Relaxed structures from a DFT study of these cases:
- a 2-atom Ta cluster on Cu(111)
- a single Ta adatom on Cu(111)
- a 3-atom Ta cluster on Cu(111)
- a 4-atom Ta cluster on Cu(111)
- a 5-atom Ta cluster on Cu(111)
- a 6-atom Ta cluster on Cu(111)

They can include metastable forms and reference structures, such as a clean host or a free molecule. Learned potentials proposed many of the starting structures, and made any amorphous part.

A slab (Cu64Ta4, net moment 0.4 μB), relaxed in r2SCAN+rVV10 with the first 32 atoms held:
68
Lattice="10.0709 0 0 5.0354 8.7217 0 0 0 24.7" pbc="T T F"
Cu 1.259 0.727 2
Cu 3.777 0.727 2
Cu 6.294 0.727 2
Cu 8.812 0.727 2
Cu 2.518 2.907 2
Cu 5.035 2.907 2
Cu 7.553 2.907 2
Cu 10.071 2.907 2
Cu 3.777 5.088 2
Cu 6.294 5.088 2
Cu 8.812 5.088 2
Cu 11.33 5.088 2
Cu 5.035 7.268 2
Cu 7.553 7.268 2
Cu 10.071 7.268 2
Cu 12.589 7.268 2
Cu 2.518 1.454 4.056
Cu 5.035 1.454 4.056
Cu 7.553 1.454 4.056
Cu 10.071 1.454 4.056
Cu 3.777 3.634 4.056
Cu 6.294 3.634 4.056
Cu 8.812 3.634 4.056
Cu 11.33 3.634 4.056
Cu 5.035 5.814 4.056
Cu 7.553 5.814 4.056
Cu 10.071 5.814 4.056
Cu 12.589 5.814 4.056
Cu 6.294 7.995 4.056
Cu 8.812 7.995 4.056
Cu 11.33 7.995 4.056
Cu 13.848 7.995 4.056
Cu 2.514 0.002 6.085
Cu 3.777 2.201 6.073
Cu 6.298 2.173 6.065
Cu 8.826 2.166 6.095
Cu 11.336 2.197 6.075
Cu 2.523 4.353 6.126
Cu 5.043 4.377 6.093
Cu 7.551 4.384 6.081
Cu 10.072 4.365 6.113
Cu 3.778 6.53 6.128
Cu 8.802 6.548 6.095
Cu 11.334 6.538 6.103
Cu 6.304 6.553 6.131
Cu 10.074 8.706 6.052
Cu 12.601 8.705 6.083
Cu 15.084 8.714 6.085
Cu 3.826 0.762 8.044
Cu 6.324 0.665 8.065
Cu 1.172 0.754 8.058
Cu 5.085 2.964 8.1
Cu 7.598 2.957 8.064
Cu 8.819 5.098 8.144
Cu 10.07 7.228 8.141
Cu 8.776 0.744 8.208
Cu 2.483 2.878 8.214
Cu 10.065 2.921 8.154
Cu 3.771 5.06 8.191
Cu 6.318 5.114 8.181
Cu 11.335 5.079 8.162
Cu 12.589 7.241 8.178
Cu 5.036 7.275 8.164
Cu 7.578 7.291 8.241
Ta 2.514 0.381 10.156
Ta 6.422 2.041 10.159
Ta 3.938 2.457 10.408
Ta 10.034 8.709 10.38

A slab (Cu64Ta4), relaxed in r2SCAN+rVV10 with the first 32 atoms held:
68
Lattice="10.0709 0 0 5.0354 8.7217 0 0 0 24.7" pbc="T T F"
Cu 1.259 0.727 2
Cu 3.777 0.727 2
Cu 6.294 0.727 2
Cu 8.812 0.727 2
Cu 2.518 2.907 2
Cu 5.035 2.907 2
Cu 7.553 2.907 2
Cu 10.071 2.907 2
Cu 3.777 5.088 2
Cu 6.294 5.088 2
Cu 8.812 5.088 2
Cu 11.33 5.088 2
Cu 5.035 7.268 2
Cu 7.553 7.268 2
Cu 10.071 7.268 2
Cu 12.589 7.268 2
Cu 2.518 1.454 4.056
Cu 5.035 1.454 4.056
Cu 7.553 1.454 4.056
Cu 10.071 1.454 4.056
Cu 3.777 3.634 4.056
Cu 6.294 3.634 4.056
Cu 8.812 3.634 4.056
Cu 11.33 3.634 4.056
Cu 5.035 5.814 4.056
Cu 7.553 5.814 4.056
Cu 10.071 5.814 4.056
Cu 12.589 5.814 4.056
Cu 6.294 7.995 4.056
Cu 8.812 7.995 4.056
Cu 11.33 7.995 4.056
Cu 13.848 7.995 4.056
Cu 3.825 2.166 6.046
Cu 8.804 6.59 6.045
Cu 12.553 8.69 6.045
Cu 2.51 0.029 6.136
Cu 5.037 0.001 6.119
Cu 1.26 2.167 6.067
Cu 6.325 2.176 6.136
Cu 8.801 2.189 6.067
Cu 7.532 4.335 6.081
Cu 5.029 4.361 6.116
Cu 10.086 4.369 6.067
Cu 12.579 4.395 6.081
Cu 3.782 6.55 6.116
Cu 6.301 6.536 6.115
Cu 11.312 6.52 6.135
Cu 5.072 8.716 6.082
Cu 2.634 2.907 7.95
Cu 8.755 0.63 7.95
Cu 10.073 2.908 8.031
Cu 8.758 5.188 7.951
Cu 3.786 0.744 8.171
Cu 6.306 0.713 8.17
Cu 5.087 2.904 8.158
Cu 3.776 5.086 8.17
Cu 6.3 5.087 8.169
Cu 12.563 7.228 8.157
Cu 5.037 7.273 8.17
Cu 7.534 7.314 8.157
Cu 10.055 7.267 8.17
Cu 1.239 0.772 8.349
Cu 7.604 2.906 8.349
Cu 11.305 5.047 8.348
Ta 9.309 1.571 10.187
Ta 11.614 2.913 10.187
Ta 9.299 4.239 10.188
Ta 10.074 2.908 12.244

A slab (Cu64Ta4), relaxed in RPBE with the first 32 atoms held:
68
Lattice="10.3891 0 0 5.1946 8.9972 0 0 0 25.4805" pbc="T T F"
Cu 1.299 0.75 2.063
Cu 3.896 0.75 2.063
Cu 6.493 0.75 2.063
Cu 9.091 0.75 2.063
Cu 2.598 2.999 2.063
Cu 5.194 2.999 2.063
Cu 7.792 2.999 2.063
Cu 10.389 2.999 2.063
Cu 3.896 5.249 2.063
Cu 6.493 5.249 2.063
Cu 9.091 5.249 2.063
Cu 11.688 5.249 2.063
Cu 5.194 7.498 2.063
Cu 7.792 7.498 2.063
Cu 10.389 7.498 2.063
Cu 12.987 7.498 2.063
Cu 2.598 1.5 4.184
Cu 5.194 1.5 4.184
Cu 7.792 1.5 4.184
Cu 10.389 1.5 4.184
Cu 3.896 3.749 4.184
Cu 6.493 3.749 4.184
Cu 9.091 3.749 4.184
Cu 11.688 3.749 4.184
Cu 5.194 5.998 4.184
Cu 7.792 5.998 4.184
Cu 10.389 5.998 4.184
Cu 12.987 5.998 4.184
Cu 6.493 8.248 4.184
Cu 9.091 8.248 4.184
Cu 11.688 8.248 4.184
Cu 14.286 8.248 4.184
Cu 10.393 8.985 6.243
Cu 2.597 0.005 6.27
Cu 6.493 2.24 6.257
Cu 9.1 2.236 6.279
Cu 1.307 2.265 6.263
Cu 3.899 2.269 6.264
Cu 2.604 4.487 6.311
Cu 5.203 4.512 6.28
Cu 7.789 4.518 6.268
Cu 10.39 4.503 6.293
Cu 3.898 6.735 6.31
Cu 11.69 6.745 6.287
Cu 6.507 6.762 6.315
Cu 9.08 6.758 6.284
Cu 12.994 8.981 6.268
Cu 15.561 8.992 6.267
Cu 6.526 0.679 8.329
Cu 1.207 0.774 8.304
Cu 3.945 0.785 8.294
Cu 7.828 3.042 8.324
Cu 9.054 0.766 8.443
Cu 10.376 3.011 8.389
Cu 5.244 3.064 8.364
Cu 3.886 5.217 8.436
Cu 11.689 5.235 8.399
Cu 6.52 5.28 8.419
Cu 9.094 5.258 8.382
Cu 5.194 7.504 8.402
Cu 10.391 7.456 8.396
Cu 12.988 7.464 8.415
Cu 2.558 2.965 8.48
Cu 7.816 7.532 8.51
Ta 2.608 0.423 10.452
Ta 6.565 2.096 10.462
Ta 5.117 0.022 10.678
Ta 4.058 2.508 10.715

A slab (Cu64Ta4), relaxed in PBEsol with the first 32 atoms held:
68
Lattice="10.08 0 0 5.04 8.7295 0 0 0 24.7222" pbc="T T F"
Cu 1.26 0.728 2.002
Cu 3.78 0.728 2.002
Cu 6.3 0.728 2.002
Cu 8.82 0.728 2.002
Cu 2.52 2.91 2.002
Cu 5.04 2.91 2.002
Cu 7.56 2.91 2.002
Cu 10.08 2.91 2.002
Cu 3.78 5.093 2.002
Cu 6.3 5.093 2.002
Cu 8.82 5.093 2.002
Cu 11.34 5.093 2.002
Cu 5.04 7.275 2.002
Cu 7.56 7.275 2.002
Cu 10.08 7.275 2.002
Cu 12.6 7.275 2.002
Cu 2.52 1.455 4.06
Cu 5.04 1.455 4.06
Cu 7.56 1.455 4.06
Cu 10.08 1.455 4.06
Cu 3.78 3.637 4.06
Cu 6.3 3.637 4.06
Cu 8.82 3.637 4.06
Cu 11.34 3.637 4.06
Cu 5.04 5.819 4.06
Cu 7.56 5.819 4.06
Cu 10.08 5.819 4.06
Cu 12.6 5.819 4.06
Cu 6.3 8.002 4.06
Cu 8.82 8.002 4.06
Cu 11.34 8.002 4.06
Cu 13.861 8.002 4.06
Cu 2.515 0.002 6.09
Cu 3.781 2.203 6.08
Cu 6.305 2.175 6.069
Cu 8.834 2.168 6.099
Cu 11.346 2.198 6.08
Cu 2.526 4.357 6.129
Cu 5.048 4.381 6.098
Cu 7.557 4.388 6.085
Cu 10.081 4.369 6.115
Cu 3.781 6.535 6.132
Cu 11.344 6.543 6.106
Cu 6.309 6.559 6.135
Cu 8.809 6.554 6.1
Cu 10.083 8.714 6.059
Cu 12.612 8.712 6.087
Cu 15.097 8.722 6.089
Cu 6.329 0.666 8.071
Cu 1.171 0.753 8.065
Cu 3.825 0.76 8.05
Cu 5.092 2.967 8.106
Cu 7.606 2.96 8.07
Cu 8.826 5.103 8.146
Cu 10.078 7.232 8.145
Cu 8.782 0.745 8.213
Cu 2.483 2.882 8.218
Cu 10.073 2.924 8.155
Cu 3.775 5.064 8.197
Cu 6.324 5.119 8.185
Cu 11.344 5.082 8.161
Cu 12.6 7.247 8.182
Cu 5.039 7.281 8.169
Cu 7.582 7.298 8.248
Ta 2.513 0.379 10.159
Ta 6.428 2.044 10.159
Ta 3.943 2.448 10.393
Ta 10.037 8.724 10.366

A slab (Cu64Ta4), relaxed in RPBE with the first 32 atoms held:
68
Lattice="10.3891 0 0 5.1946 8.9972 0 0 0 25.4805" pbc="T T F"
Cu 1.299 0.75 2.063
Cu 3.896 0.75 2.063
Cu 6.493 0.75 2.063
Cu 9.091 0.75 2.063
Cu 2.598 2.999 2.063
Cu 5.194 2.999 2.063
Cu 7.792 2.999 2.063
Cu 10.389 2.999 2.063
Cu 3.896 5.249 2.063
Cu 6.493 5.249 2.063
Cu 9.091 5.249 2.063
Cu 11.688 5.249 2.063
Cu 5.194 7.498 2.063
Cu 7.792 7.498 2.063
Cu 10.389 7.498 2.063
Cu 12.987 7.498 2.063
Cu 2.598 1.5 4.184
Cu 5.194 1.5 4.184
Cu 7.792 1.5 4.184
Cu 10.389 1.5 4.184
Cu 3.896 3.749 4.184
Cu 6.493 3.749 4.184
Cu 9.091 3.749 4.184
Cu 11.688 3.749 4.184
Cu 5.194 5.998 4.184
Cu 7.792 5.998 4.184
Cu 10.389 5.998 4.184
Cu 12.987 5.998 4.184
Cu 6.493 8.248 4.184
Cu 9.091 8.248 4.184
Cu 11.688 8.248 4.184
Cu 14.286 8.248 4.184
Cu 3.94 2.235 6.233
Cu 9.08 6.793 6.232
Cu 12.952 8.966 6.233
Cu 2.584 0.03 6.321
Cu 5.194 0 6.301
Cu 1.298 2.236 6.253
Cu 6.525 2.246 6.321
Cu 9.079 2.256 6.253
Cu 5.188 4.498 6.297
Cu 7.773 4.472 6.27
Cu 10.401 4.505 6.253
Cu 12.972 4.528 6.27
Cu 6.497 6.743 6.297
Cu 11.668 6.722 6.321
Cu 3.898 6.754 6.297
Cu 5.227 8.995 6.27
Cu 9.031 0.653 8.209
Cu 2.711 2.996 8.208
Cu 9.037 5.348 8.209
Cu 10.389 2.999 8.275
Cu 6.504 0.735 8.41
Cu 3.903 0.766 8.41
Cu 5.246 2.996 8.396
Cu 3.892 5.244 8.409
Cu 6.498 5.247 8.409
Cu 5.193 7.503 8.409
Cu 7.769 7.544 8.396
Cu 10.371 7.495 8.41
Cu 12.957 7.455 8.396
Cu 1.272 0.801 8.632
Cu 7.849 2.997 8.632
Cu 11.657 5.2 8.632
Ta 9.624 1.658 10.504
Ta 11.934 3.006 10.503
Ta 9.611 4.333 10.504
Ta 10.39 2.998 12.601

A slab (Cu64Ta4), relaxed in PBEsol with the first 32 atoms held:
68
Lattice="10.08 0 0 5.04 8.7295 0 0 0 24.7222" pbc="T T F"
Cu 1.26 0.728 2.002
Cu 3.78 0.728 2.002
Cu 6.3 0.728 2.002
Cu 8.82 0.728 2.002
Cu 2.52 2.91 2.002
Cu 5.04 2.91 2.002
Cu 7.56 2.91 2.002
Cu 10.08 2.91 2.002
Cu 3.78 5.093 2.002
Cu 6.3 5.093 2.002
Cu 8.82 5.093 2.002
Cu 11.34 5.093 2.002
Cu 5.04 7.275 2.002
Cu 7.56 7.275 2.002
Cu 10.08 7.275 2.002
Cu 12.6 7.275 2.002
Cu 2.52 1.455 4.06
Cu 5.04 1.455 4.06
Cu 7.56 1.455 4.06
Cu 10.08 1.455 4.06
Cu 3.78 3.637 4.06
Cu 6.3 3.637 4.06
Cu 8.82 3.637 4.06
Cu 11.34 3.637 4.06
Cu 5.04 5.819 4.06
Cu 7.56 5.819 4.06
Cu 10.08 5.819 4.06
Cu 12.6 5.819 4.06
Cu 6.3 8.002 4.06
Cu 8.82 8.002 4.06
Cu 11.34 8.002 4.06
Cu 13.861 8.002 4.06
Cu 2.51 0.028 6.139
Cu 5.04 0 6.122
Cu 1.26 2.168 6.072
Cu 3.827 2.167 6.051
Cu 6.33 2.178 6.139
Cu 8.807 2.19 6.072
Cu 7.538 4.338 6.087
Cu 5.032 4.364 6.118
Cu 10.093 4.372 6.072
Cu 12.588 4.397 6.087
Cu 6.305 6.541 6.118
Cu 11.321 6.524 6.139
Cu 3.784 6.555 6.118
Cu 8.81 6.595 6.051
Cu 5.074 8.724 6.087
Cu 12.564 8.697 6.051
Cu 8.761 0.63 7.959
Cu 2.634 2.908 7.959
Cu 10.08 2.91 8.036
Cu 8.765 5.192 7.959
Cu 3.787 0.743 8.173
Cu 6.31 0.714 8.173
Cu 5.09 2.906 8.159
Cu 3.778 5.09 8.172
Cu 6.304 5.091 8.172
Cu 12.572 7.233 8.159
Cu 5.04 7.278 8.172
Cu 7.538 7.32 8.158
Cu 10.063 7.273 8.173
Cu 1.237 0.771 8.358
Cu 7.61 2.908 8.358
Cu 11.314 5.051 8.358
Ta 9.319 1.577 10.189
Ta 11.616 2.916 10.188
Ta 9.308 4.236 10.189
Ta 10.081 2.909 12.243

A slab (Cu64Ta5, net moment 1.8 μB), relaxed in r2SCAN+rVV10 with the first 32 atoms held:
69
Lattice="10.0709 0 0 5.0354 8.7217 0 0 0 24.7" pbc="T T F"
Cu 1.259 0.727 2
Cu 3.777 0.727 2
Cu 6.294 0.727 2
Cu 8.812 0.727 2
Cu 2.518 2.907 2
Cu 5.035 2.907 2
Cu 7.553 2.907 2
Cu 10.071 2.907 2
Cu 3.777 5.088 2
Cu 6.294 5.088 2
Cu 8.812 5.088 2
Cu 11.33 5.088 2
Cu 5.035 7.268 2
Cu 7.553 7.268 2
Cu 10.071 7.268 2
Cu 12.589 7.268 2
Cu 2.518 1.454 4.056
Cu 5.035 1.454 4.056
Cu 7.553 1.454 4.056
Cu 10.071 1.454 4.056
Cu 3.777 3.634 4.056
Cu 6.294 3.634 4.056
Cu 8.812 3.634 4.056
Cu 11.33 3.634 4.056
Cu 5.035 5.814 4.056
Cu 7.553 5.814 4.056
Cu 10.071 5.814 4.056
Cu 12.589 5.814 4.056
Cu 6.294 7.995 4.056
Cu 8.812 7.995 4.056
Cu 11.33 7.995 4.056
Cu 13.848 7.995 4.056
Cu 2.521 0.03 6.072
Cu 5.039 0.027 6.076
Cu 7.574 0.011 6.054
Cu 3.781 2.194 6.135
Cu 6.318 2.201 6.092
Cu 8.822 2.203 6.108
Cu 11.323 2.185 6.142
Cu 5.073 4.323 6.061
Cu 12.561 4.352 6.077
Cu 6.227 6.509 6.051
Cu 8.802 6.541 6.073
Cu 11.316 6.532 6.065
Cu 13.844 6.537 6.079
Cu 5.054 8.699 6.132
Cu 7.577 4.39 6.171
Cu 10.062 4.386 6.159
Cu 7.372 7.259 7.937
Cu 3.845 4.974 7.979
Cu 12.536 7.269 8.033
Cu 6.375 0.783 8.077
Cu 8.849 0.776 8.132
Cu 10.046 7.327 8.062
Cu 1.244 0.728 8.214
Cu 3.73 0.726 8.201
Cu 2.522 2.901 8.198
Cu 5.066 2.854 8.216
Cu 10.075 2.948 8.189
Cu 7.596 2.965 8.198
Cu 6.283 5.089 8.217
Cu 11.393 5.074 8.249
Cu 8.847 5.205 8.393
Cu 4.929 7.264 8.382
Ta 13.31 6.036 10.138
Ta 8.475 7.513 10.109
Ta 12.719 8.488 10.33
Ta 5.267 0.489 10.362
Ta 10.812 6.486 10.446

A slab (Cu64Ta5, net moment 2 μB), relaxed in r2SCAN+rVV10 with the first 32 atoms held:
69
Lattice="10.0709 0 0 5.0354 8.7217 0 0 0 24.7" pbc="T T F"
Cu 1.259 0.727 2
Cu 3.777 0.727 2
Cu 6.294 0.727 2
Cu 8.812 0.727 2
Cu 2.518 2.907 2
Cu 5.035 2.907 2
Cu 7.553 2.907 2
Cu 10.071 2.907 2
Cu 3.777 5.088 2
Cu 6.294 5.088 2
Cu 8.812 5.088 2
Cu 11.33 5.088 2
Cu 5.035 7.268 2
Cu 7.553 7.268 2
Cu 10.071 7.268 2
Cu 12.589 7.268 2
Cu 2.518 1.454 4.056
Cu 5.035 1.454 4.056
Cu 7.553 1.454 4.056
Cu 10.071 1.454 4.056
Cu 3.777 3.634 4.056
Cu 6.294 3.634 4.056
Cu 8.812 3.634 4.056
Cu 11.33 3.634 4.056
Cu 5.035 5.814 4.056
Cu 7.553 5.814 4.056
Cu 10.071 5.814 4.056
Cu 12.589 5.814 4.056
Cu 6.294 7.995 4.056
Cu 8.812 7.995 4.056
Cu 11.33 7.995 4.056
Cu 13.848 7.995 4.056
Cu 7.564 0.007 6.093
Cu 10.06 0.007 6.093
Cu 3.776 2.174 6.089
Cu 6.296 2.198 6.082
Cu 11.328 2.198 6.082
Cu 5.038 4.37 6.102
Cu 7.557 4.368 6.129
Cu 10.067 4.368 6.129
Cu 12.586 4.37 6.102
Cu 3.777 6.527 6.053
Cu 6.292 6.533 6.077
Cu 8.812 6.538 6.077
Cu 11.332 6.533 6.077
Cu 7.547 8.719 6.079
Cu 10.077 8.719 6.079
Cu 8.812 2.171 6.159
Cu 3.776 0.693 8.126
Cu 1.221 0.78 8.088
Cu 6.332 0.78 8.088
Cu 2.534 2.946 8.137
Cu 5.019 2.946 8.137
Cu 3.776 5.095 8.149
Cu 4.997 7.24 8.081
Cu 7.533 7.212 8.099
Cu 10.091 7.212 8.099
Cu 12.627 7.24 8.081
Cu 7.543 2.925 8.19
Cu 10.081 2.925 8.19
Cu 6.279 5.089 8.207
Cu 8.812 5.087 8.201
Cu 11.345 5.089 8.207
Cu 8.812 0.694 8.29
Ta 6.278 8.048 10.176
Ta 11.345 8.047 10.176
Ta 2.502 1.488 10.347
Ta 5.052 1.488 10.347
Ta 8.812 7.748 10.41

A slab (Cu64Ta5), relaxed in r2SCAN+rVV10 with the first 32 atoms held:
69
Lattice="10.0709 0 0 5.0354 8.7217 0 0 0 24.7" pbc="T T F"
Cu 1.259 0.727 2
Cu 3.777 0.727 2
Cu 6.294 0.727 2
Cu 8.812 0.727 2
Cu 2.518 2.907 2
Cu 5.035 2.907 2
Cu 7.553 2.907 2
Cu 10.071 2.907 2
Cu 3.777 5.088 2
Cu 6.294 5.088 2
Cu 8.812 5.088 2
Cu 11.33 5.088 2
Cu 5.035 7.268 2
Cu 7.553 7.268 2
Cu 10.071 7.268 2
Cu 12.589 7.268 2
Cu 2.518 1.454 4.056
Cu 5.035 1.454 4.056
Cu 7.553 1.454 4.056
Cu 10.071 1.454 4.056
Cu 3.777 3.634 4.056
Cu 6.294 3.634 4.056
Cu 8.812 3.634 4.056
Cu 11.33 3.634 4.056
Cu 5.035 5.814 4.056
Cu 7.553 5.814 4.056
Cu 10.071 5.814 4.056
Cu 12.589 5.814 4.056
Cu 6.294 7.995 4.056
Cu 8.812 7.995 4.056
Cu 11.33 7.995 4.056
Cu 13.848 7.995 4.056
Cu 3.788 2.216 6.045
Cu 2.554 4.353 6.045
Cu 10.068 0.001 6.127
Cu 1.262 2.182 6.119
Cu 6.301 2.177 6.113
Cu 8.812 2.177 6.126
Cu 10.062 4.349 6.062
Cu 5.048 4.368 6.103
Cu 7.551 4.356 6.091
Cu 6.289 6.541 6.091
Cu 8.813 6.542 6.094
Cu 13.848 6.549 6.113
Cu 11.333 6.552 6.078
Cu 7.539 8.72 6.062
Cu 10.082 8.719 6.078
Cu 12.583 8.719 6.12
Cu 3.752 0.821 7.974
Cu 11.399 5.019 7.974
Cu 8.814 5.031 8.115
Cu 7.505 7.297 8.115
Cu 10.049 7.256 8.14
Cu 1.255 0.736 8.184
Cu 6.258 0.743 8.203
Cu 8.779 0.708 8.18
Cu 2.527 2.913 8.156
Cu 5.04 2.927 8.155
Cu 7.544 2.903 8.186
Cu 10.077 2.899 8.184
Cu 3.796 5.082 8.155
Cu 6.297 5.089 8.163
Cu 12.584 7.228 8.204
Cu 5.027 7.262 8.186
Ta 10.447 5.674 10.218
Ta 8.877 8.39 10.219
Ta 7.809 5.961 10.317
Ta 11.423 8.05 10.433
Ta 9.516 6.947 12.211

A slab (Cu64Ta5), relaxed in RPBE with the first 32 atoms held:
69
Lattice="10.3891 0 0 5.1946 8.9972 0 0 0 25.4805" pbc="T T F"
Cu 1.299 0.75 2.063
Cu 3.896 0.75 2.063
Cu 6.493 0.75 2.063
Cu 9.091 0.75 2.063
Cu 2.598 2.999 2.063
Cu 5.194 2.999 2.063
Cu 7.792 2.999 2.063
Cu 10.389 2.999 2.063
Cu 3.896 5.249 2.063
Cu 6.493 5.249 2.063
Cu 9.091 5.249 2.063
Cu 11.688 5.249 2.063
Cu 5.194 7.498 2.063
Cu 7.792 7.498 2.063
Cu 10.389 7.498 2.063
Cu 12.987 7.498 2.063
Cu 2.598 1.5 4.184
Cu 5.194 1.5 4.184
Cu 7.792 1.5 4.184
Cu 10.389 1.5 4.184
Cu 3.896 3.749 4.184
Cu 6.493 3.749 4.184
Cu 9.091 3.749 4.184
Cu 11.688 3.749 4.184
Cu 5.194 5.998 4.184
Cu 7.792 5.998 4.184
Cu 10.389 5.998 4.184
Cu 12.987 5.998 4.184
Cu 6.493 8.248 4.184
Cu 9.091 8.248 4.184
Cu 11.688 8.248 4.184
Cu 14.286 8.248 4.184
Cu 3.896 6.739 6.243
Cu 7.8 0.008 6.279
Cu 10.381 0.008 6.279
Cu 3.896 2.238 6.282
Cu 9.09 2.238 6.344
Cu 6.494 2.267 6.269
Cu 11.687 2.267 6.268
Cu 5.197 4.504 6.287
Cu 7.796 4.508 6.31
Cu 10.385 4.508 6.31
Cu 12.984 4.504 6.287
Cu 6.492 6.741 6.265
Cu 9.091 6.746 6.262
Cu 11.689 6.741 6.265
Cu 7.787 8.993 6.27
Cu 10.394 8.994 6.27
Cu 1.259 0.812 8.34
Cu 6.533 0.812 8.34
Cu 5.161 7.48 8.339
Cu 13.02 7.48 8.338
Cu 3.896 0.709 8.393
Cu 2.615 3.037 8.398
Cu 5.177 3.036 8.398
Cu 7.783 3.022 8.429
Cu 10.398 3.022 8.429
Cu 6.474 5.248 8.446
Cu 9.091 5.243 8.445
Cu 11.707 5.248 8.447
Cu 3.896 5.262 8.379
Cu 7.781 7.43 8.36
Cu 10.4 7.431 8.36
Cu 9.091 0.716 8.533
Ta 6.538 8.324 10.447
Ta 11.644 8.323 10.447
Ta 2.603 1.494 10.65
Ta 5.189 1.493 10.65
Ta 9.091 8.013 10.741

A slab (Cu64Ta5), relaxed in PBEsol with the first 32 atoms held:
69
Lattice="10.08 0 0 5.04 8.7295 0 0 0 24.7222" pbc="T T F"
Cu 1.26 0.728 2.002
Cu 3.78 0.728 2.002
Cu 6.3 0.728 2.002
Cu 8.82 0.728 2.002
Cu 2.52 2.91 2.002
Cu 5.04 2.91 2.002
Cu 7.56 2.91 2.002
Cu 10.08 2.91 2.002
Cu 3.78 5.093 2.002
Cu 6.3 5.093 2.002
Cu 8.82 5.093 2.002
Cu 11.34 5.093 2.002
Cu 5.04 7.275 2.002
Cu 7.56 7.275 2.002
Cu 10.08 7.275 2.002
Cu 12.6 7.275 2.002
Cu 2.52 1.455 4.06
Cu 5.04 1.455 4.06
Cu 7.56 1.455 4.06
Cu 10.08 1.455 4.06
Cu 3.78 3.637 4.06
Cu 6.3 3.637 4.06
Cu 8.82 3.637 4.06
Cu 11.34 3.637 4.06
Cu 5.04 5.819 4.06
Cu 7.56 5.819 4.06
Cu 10.08 5.819 4.06
Cu 12.6 5.819 4.06
Cu 6.3 8.002 4.06
Cu 8.82 8.002 4.06
Cu 11.34 8.002 4.06
Cu 13.861 8.002 4.06
Cu 7.571 0.008 6.096
Cu 10.069 0.008 6.096
Cu 3.78 2.176 6.098
Cu 6.302 2.203 6.088
Cu 11.338 2.203 6.088
Cu 5.044 4.373 6.107
Cu 7.565 4.372 6.135
Cu 10.075 4.372 6.135
Cu 12.596 4.373 6.107
Cu 3.78 6.533 6.056
Cu 6.298 6.538 6.081
Cu 8.82 6.542 6.08
Cu 11.342 6.538 6.081
Cu 7.554 8.727 6.084
Cu 10.086 8.727 6.084
Cu 8.82 2.173 6.166
Cu 3.78 0.69 8.142
Cu 1.221 0.784 8.09
Cu 6.339 0.783 8.09
Cu 2.536 2.952 8.148
Cu 5.024 2.952 8.148
Cu 3.78 5.101 8.148
Cu 5.001 7.25 8.081
Cu 7.545 7.218 8.102
Cu 10.095 7.218 8.102
Cu 12.639 7.25 8.081
Cu 7.552 2.93 8.198
Cu 10.088 2.93 8.198
Cu 6.286 5.096 8.216
Cu 8.82 5.093 8.214
Cu 11.355 5.096 8.216
Cu 8.82 0.695 8.303
Ta 6.296 8.053 10.151
Ta 11.344 8.053 10.151
Ta 2.507 1.478 10.342
Ta 5.053 1.478 10.342
Ta 8.82 7.751 10.424

A slab (Cu64Ta5), relaxed in RPBE with the first 32 atoms held:
69
Lattice="10.3891 0 0 5.1946 8.9972 0 0 0 25.4805" pbc="T T F"
Cu 1.299 0.75 2.063
Cu 3.896 0.75 2.063
Cu 6.493 0.75 2.063
Cu 9.091 0.75 2.063
Cu 2.598 2.999 2.063
Cu 5.194 2.999 2.063
Cu 7.792 2.999 2.063
Cu 10.389 2.999 2.063
Cu 3.896 5.249 2.063
Cu 6.493 5.249 2.063
Cu 9.091 5.249 2.063
Cu 11.688 5.249 2.063
Cu 5.194 7.498 2.063
Cu 7.792 7.498 2.063
Cu 10.389 7.498 2.063
Cu 12.987 7.498 2.063
Cu 2.598 1.5 4.184
Cu 5.194 1.5 4.184
Cu 7.792 1.5 4.184
Cu 10.389 1.5 4.184
Cu 3.896 3.749 4.184
Cu 6.493 3.749 4.184
Cu 9.091 3.749 4.184
Cu 11.688 3.749 4.184
Cu 5.194 5.998 4.184
Cu 7.792 5.998 4.184
Cu 10.389 5.998 4.184
Cu 12.987 5.998 4.184
Cu 6.493 8.248 4.184
Cu 9.091 8.248 4.184
Cu 11.688 8.248 4.184
Cu 14.286 8.248 4.184
Cu 3.907 2.282 6.23
Cu 2.631 4.492 6.23
Cu 10.377 4.489 6.249
Cu 7.778 8.992 6.249
Cu 10.384 0 6.307
Cu 1.3 2.25 6.298
Cu 6.499 2.24 6.299
Cu 9.088 2.245 6.307
Cu 5.211 4.508 6.288
Cu 7.79 4.495 6.279
Cu 6.489 6.748 6.279
Cu 9.091 6.748 6.287
Cu 11.687 6.759 6.268
Cu 14.279 6.758 6.299
Cu 10.398 8.991 6.268
Cu 12.976 8.991 6.308
Cu 3.868 0.842 8.225
Cu 11.754 5.178 8.224
Cu 9.056 0.73 8.419
Cu 1.294 0.759 8.421
Cu 2.606 3.004 8.39
Cu 5.199 3.019 8.39
Cu 7.78 2.99 8.421
Cu 10.395 2.99 8.421
Cu 3.915 5.242 8.39
Cu 9.09 5.186 8.378
Cu 6.504 5.255 8.425
Cu 5.181 7.492 8.421
Cu 7.737 7.528 8.378
Cu 10.37 7.487 8.399
Cu 6.454 0.76 8.473
Cu 12.975 7.459 8.473
Ta 10.759 5.891 10.524
Ta 9.182 8.622 10.524
Ta 8.118 6.186 10.645
Ta 11.743 8.281 10.765
Ta 9.84 7.181 12.562
